Relaxed point defects in InSbNi6 (P-6m2)

Each is one defect in a periodic cell, named by the atoms that it adds and removes. Nearby atoms may have rearranged, and its site needn't be the most stable one. Unless it was free, the lattice is the bulk crystal's, which may come from another functional.

One interstitial H atom (HIn2Ni12Sb2), relaxed in r2SCAN with the lattice free:
17
Lattice="-2.624 -4.545 0 7.8721 4.545 0 0 0 8.4853" pbc="T T T"
Ni 1.267 -0.715 2.065
Ni 5.27 1.442 2.065
Sb 2.646 1.519 2.089
Ni 6.648 3.83 2.065
Ni 0.022 -1.454 4.181
Ni 1.284 0.733 4.181
Ni 4.007 0.733 4.181
In 5.27 3.034 4.166
Ni 1.293 -0.73 6.297
Sb 2.646 1.519 6.275
Ni 5.27 1.472 6.297
Ni 6.622 3.815 6.297
H 0.022 0.004 7.416
Ni 0.022 -1.494 8.437
Ni 1.319 0.753 8.437
Ni 3.973 0.753 8.437
In 5.27 3.034 8.445
